Relaxed structures from a DFT study of the reaction GeH3C4H9(g) → GeH2C4H9* + H* (dissociative adsorption) at the two atoms of one dimer (bare Si and bare Si) on otherwise Cl-covered Si(001)-2×1

They can include metastable forms and reference structures, such as a clean host or a free molecule. Learned potentials proposed many of the starting structures, and made any amorphous part.

A slab (C4Cl14GeH44Si112), relaxed in r2SCAN+rVV10 with the first 64 atoms held:
175
Lattice="15.3748 0 0 0 15.3748 0 0 0 30" pbc="T T F"
H 1.922 0.789 6
H 5.766 0.789 6
H 9.609 0.789 6
H 13.453 0.789 6
H 1.922 3.055 6
H 5.766 3.055 6
H 9.609 3.055 6
H 13.453 3.055 6
H 1.922 4.633 6
H 5.766 4.633 6
H 9.609 4.633 6
H 13.453 4.633 6
H 1.922 6.899 6
H 5.766 6.899 6
H 9.609 6.899 6
H 13.453 6.899 6
H 1.922 8.476 6
H 5.766 8.476 6
H 9.609 8.476 6
H 13.453 8.476 6
H 1.922 10.742 6
H 5.766 10.742 6
H 9.609 10.742 6
H 13.453 10.742 6
H 1.922 12.32 6
H 5.766 12.32 6
H 9.609 12.32 6
H 13.453 12.32 6
H 1.922 14.586 6
H 5.766 14.586 6
H 9.609 14.586 6
H 13.453 14.586 6
Si 1.922 1.922 6.968
Si 5.766 1.922 6.968
Si 9.609 1.922 6.968
Si 13.453 1.922 6.968
Si 1.922 5.766 6.968
Si 5.766 5.766 6.968
Si 9.609 5.766 6.968
Si 13.453 5.766 6.968
Si 1.922 9.609 6.968
Si 5.766 9.609 6.968
Si 9.609 9.609 6.968
Si 13.453 9.609 6.968
Si 1.922 13.453 6.968
Si 5.766 13.453 6.968
Si 9.609 13.453 6.968
Si 13.453 13.453 6.968
Si 0 1.922 8.327
Si 3.844 1.922 8.327
Si 7.687 1.922 8.327
Si 11.531 1.922 8.327
Si 0 5.766 8.327
Si 3.844 5.766 8.327
Si 7.687 5.766 8.327
Si 11.531 5.766 8.327
Si 0 9.609 8.327
Si 3.844 9.609 8.327
Si 7.687 9.609 8.327
Si 11.531 9.609 8.327
Si 0 13.453 8.327
Si 3.844 13.453 8.327
Si 7.687 13.453 8.327
Si 11.531 13.453 8.327
Si 3.873 0 9.684
Si 7.654 0 9.682
Si 11.56 0 9.684
Si 15.343 0 9.683
Si 3.873 3.844 9.685
Si 7.657 3.842 9.68
Si 11.564 3.843 9.684
Si 15.34 3.845 9.687
Si 3.875 7.687 9.683
Si 7.663 7.688 9.685
Si 11.564 7.688 9.684
Si 15.342 7.688 9.687
Si 3.876 11.531 9.684
Si 7.661 11.531 9.683
Si 11.564 11.531 9.685
Si 15.34 11.53 9.687
Si 1.92 0.002 10.964
Si 1.918 3.847 10.965
Si 9.609 3.839 10.957
Si 1.922 7.689 10.963
Si 9.615 7.687 10.968
Si 1.922 11.534 10.961
Si 9.612 11.527 10.965
Si 9.605 15.373 10.961
Si 5.763 0 11.117
Si 13.452 0 11.117
Si 5.768 3.842 11.114
Si 13.45 3.852 11.129
Si 5.768 7.688 11.114
Si 13.451 7.688 11.126
Si 5.771 11.532 11.116
Si 13.45 11.523 11.129
Si 1.918 1.925 12.287
Si 9.601 1.919 12.281
Si 1.918 5.769 12.289
Si 9.617 5.755 12.276
Si 1.924 9.613 12.283
Si 9.623 9.61 12.292
Si 1.921 13.455 12.286
Si 9.605 13.452 12.282
Si 5.763 1.922 12.514
Si 13.452 1.922 12.513
Si 5.777 5.765 12.506
Si 13.441 5.775 12.537
Si 5.782 9.61 12.51
Si 13.442 9.6 12.537
Si 5.765 13.453 12.513
Si 13.451 13.453 12.514
Si 0.089 1.925 13.769
Si 3.749 1.923 13.766
Si 7.774 1.921 13.769
Si 11.433 1.917 13.755
Si 0.092 5.777 13.782
Si 3.762 5.759 13.752
Si 7.794 5.78 13.752
Si 11.416 5.793 13.784
Si 0.098 9.607 13.77
Si 3.764 9.619 13.751
Si 7.795 9.592 13.765
Si 11.426 9.578 13.804
Si 0.091 13.454 13.766
Si 3.751 13.454 13.766
Si 7.778 13.453 13.766
Si 11.434 13.453 13.76
Si 0.712 0.001 14.98
Si 3.131 0.001 14.979
Si 8.399 0 14.979
Si 10.817 -0.001 14.975
Si 0.711 3.849 14.981
Si 3.131 3.847 14.978
Si 10.81 3.839 14.957
Si 8.394 3.856 14.96
Si 0.759 7.697 14.986
Si 3.174 7.689 14.955
Si 8.405 7.681 15.001
Si 0.713 11.532 14.977
Si 3.132 11.531 14.977
Si 8.394 11.524 14.966
Si 10.814 11.532 14.972
Si 10.819 7.679 15.083
H 7.799 7.66 16.36
Cl 0.011 0.003 16.917
Cl 3.837 0.002 16.914
Cl 7.7 0.004 16.918
Cl 3.834 3.849 16.915
Cl 11.472 3.758 16.914
Cl 0 3.856 16.916
Cl 7.701 3.916 16.907
Cl 3.937 7.69 16.873
Cl 0 11.536 16.911
Cl 3.829 11.528 16.916
Cl 7.673 11.503 16.901
Cl 11.497 11.587 16.921
Cl 11.528 15.371 16.908
Cl 0.164 7.743 16.959
H 12.878 6.458 17.131
Ge 11.72 7.44 17.297
H 12.289 8.779 17.761
H 9.552 6.332 18.038
H 9.785 9.44 18.156
H 8.267 8.573 18.424
C 10.401 6.756 18.585
C 9.173 8.942 18.913
H 10.888 5.922 19.096
C 9.916 7.799 19.593
H 8.871 9.704 19.635
H 10.794 8.215 20.104
H 8.142 6.699 20.165
C 9.026 7.132 20.641
H 9.554 6.331 21.161
H 8.686 7.856 21.385

A slab (C4Cl14GeH44Si112), relaxed in r2SCAN+rVV10 with the first 64 atoms held:
175
Lattice="15.3748 0 0 0 15.3748 0 0 0 30" pbc="T T F"
H 1.922 0.789 6
H 5.766 0.789 6
H 9.609 0.789 6
H 13.453 0.789 6
H 1.922 3.055 6
H 5.766 3.055 6
H 9.609 3.055 6
H 13.453 3.055 6
H 1.922 4.633 6
H 5.766 4.633 6
H 9.609 4.633 6
H 13.453 4.633 6
H 1.922 6.899 6
H 5.766 6.899 6
H 9.609 6.899 6
H 13.453 6.899 6
H 1.922 8.476 6
H 5.766 8.476 6
H 9.609 8.476 6
H 13.453 8.476 6
H 1.922 10.742 6
H 5.766 10.742 6
H 9.609 10.742 6
H 13.453 10.742 6
H 1.922 12.32 6
H 5.766 12.32 6
H 9.609 12.32 6
H 13.453 12.32 6
H 1.922 14.586 6
H 5.766 14.586 6
H 9.609 14.586 6
H 13.453 14.586 6
Si 1.922 1.922 6.968
Si 5.766 1.922 6.968
Si 9.609 1.922 6.968
Si 13.453 1.922 6.968
Si 1.922 5.766 6.968
Si 5.766 5.766 6.968
Si 9.609 5.766 6.968
Si 13.453 5.766 6.968
Si 1.922 9.609 6.968
Si 5.766 9.609 6.968
Si 9.609 9.609 6.968
Si 13.453 9.609 6.968
Si 1.922 13.453 6.968
Si 5.766 13.453 6.968
Si 9.609 13.453 6.968
Si 13.453 13.453 6.968
Si 0 1.922 8.327
Si 3.844 1.922 8.327
Si 7.687 1.922 8.327
Si 11.531 1.922 8.327
Si 0 5.766 8.327
Si 3.844 5.766 8.327
Si 7.687 5.766 8.327
Si 11.531 5.766 8.327
Si 0 9.609 8.327
Si 3.844 9.609 8.327
Si 7.687 9.609 8.327
Si 11.531 9.609 8.327
Si 0 13.453 8.327
Si 3.844 13.453 8.327
Si 7.687 13.453 8.327
Si 11.531 13.453 8.327
Si 3.873 0 9.684
Si 7.654 0 9.682
Si 11.56 0 9.684
Si 15.343 0 9.683
Si 3.876 3.844 9.684
Si 7.661 3.843 9.682
Si 11.564 3.844 9.686
Si 15.34 3.845 9.687
Si 3.875 7.687 9.683
Si 7.663 7.687 9.684
Si 11.564 7.687 9.684
Si 15.342 7.687 9.686
Si 3.872 11.53 9.685
Si 7.657 11.533 9.679
Si 11.564 11.532 9.684
Si 15.34 11.53 9.686
Si 9.605 0.001 10.961
Si 1.921 3.841 10.961
Si 9.612 3.847 10.964
Si 1.922 7.686 10.963
Si 9.615 7.687 10.967
Si 1.918 11.528 10.965
Si 9.608 11.536 10.956
Si 1.92 15.373 10.964
Si 5.764 0 11.117
Si 13.452 0 11.117
Si 5.772 3.842 11.115
Si 13.45 3.852 11.13
Si 5.768 7.686 11.113
Si 13.452 7.687 11.126
Si 5.769 11.533 11.113
Si 13.451 11.522 11.129
Si 1.921 1.92 12.286
Si 9.605 1.922 12.282
Si 1.923 5.762 12.284
Si 9.622 5.764 12.291
Si 1.917 9.606 12.29
Si 9.616 9.62 12.273
Si 1.918 13.45 12.287
Si 9.602 13.454 12.282
Si 5.765 1.921 12.513
Si 13.451 1.922 12.514
Si 5.783 5.764 12.509
Si 13.442 5.775 12.539
Si 5.778 9.611 12.504
Si 13.442 9.599 12.537
Si 5.763 13.453 12.513
Si 13.452 13.452 12.514
Si 3.766 5.754 13.749
Si 3.763 9.617 13.749
Si 7.794 9.595 13.75
Si 0.091 1.92 13.767
Si 3.751 1.92 13.766
Si 7.778 1.922 13.766
Si 11.434 1.922 13.76
Si 0.099 5.768 13.773
Si 7.795 5.782 13.766
Si 11.424 5.798 13.803
Si 0.093 9.596 13.786
Si 11.414 9.583 13.779
Si 0.09 13.449 13.77
Si 3.749 13.451 13.765
Si 7.774 13.454 13.77
Si 11.434 13.456 13.757
Si 3.182 7.685 14.95
Si 3.131 -0.001 14.978
Si 8.399 0.001 14.979
Si 10.817 0.001 14.975
Si 0.713 3.842 14.978
Si 3.132 3.844 14.977
Si 10.814 3.843 14.972
Si 8.394 3.851 14.967
Si 0.768 7.677 14.989
Si 8.403 7.695 15.002
Si 0.712 11.526 14.982
Si 3.132 11.528 14.977
Si 8.394 11.518 14.959
Si 10.81 11.533 14.958
Si 0.712 15.372 14.98
Si 10.815 7.699 15.078
H 7.797 7.716 16.361
Cl 3.838 -0.001 16.913
Cl 11.528 -0.001 16.909
Cl -0.001 3.837 16.912
Cl 3.831 3.848 16.915
Cl 11.495 3.777 16.922
Cl 7.675 3.873 16.903
Cl 3.952 7.686 16.865
Cl 0.002 11.519 16.918
Cl 3.836 11.526 16.914
Cl 7.703 11.454 16.906
Cl 11.468 11.597 16.917
Cl 0.011 15.373 16.917
Cl 7.7 15.37 16.918
Cl 0.204 7.631 16.971
H 12.918 8.909 17.066
Ge 11.793 7.895 17.263
H 12.428 6.55 17.6
H 9.708 9.032 18.119
H 9.833 5.862 18.212
H 8.361 6.825 18.389
C 10.539 8.546 18.638
C 9.213 6.41 18.929
H 11.082 9.335 19.165
H 8.831 5.679 19.644
C 10.018 7.499 19.627
H 11.806 6.286 19.867
H 9.339 8.033 20.305
C 11.135 6.898 20.475
H 11.733 7.675 20.958
H 10.723 6.256 21.254
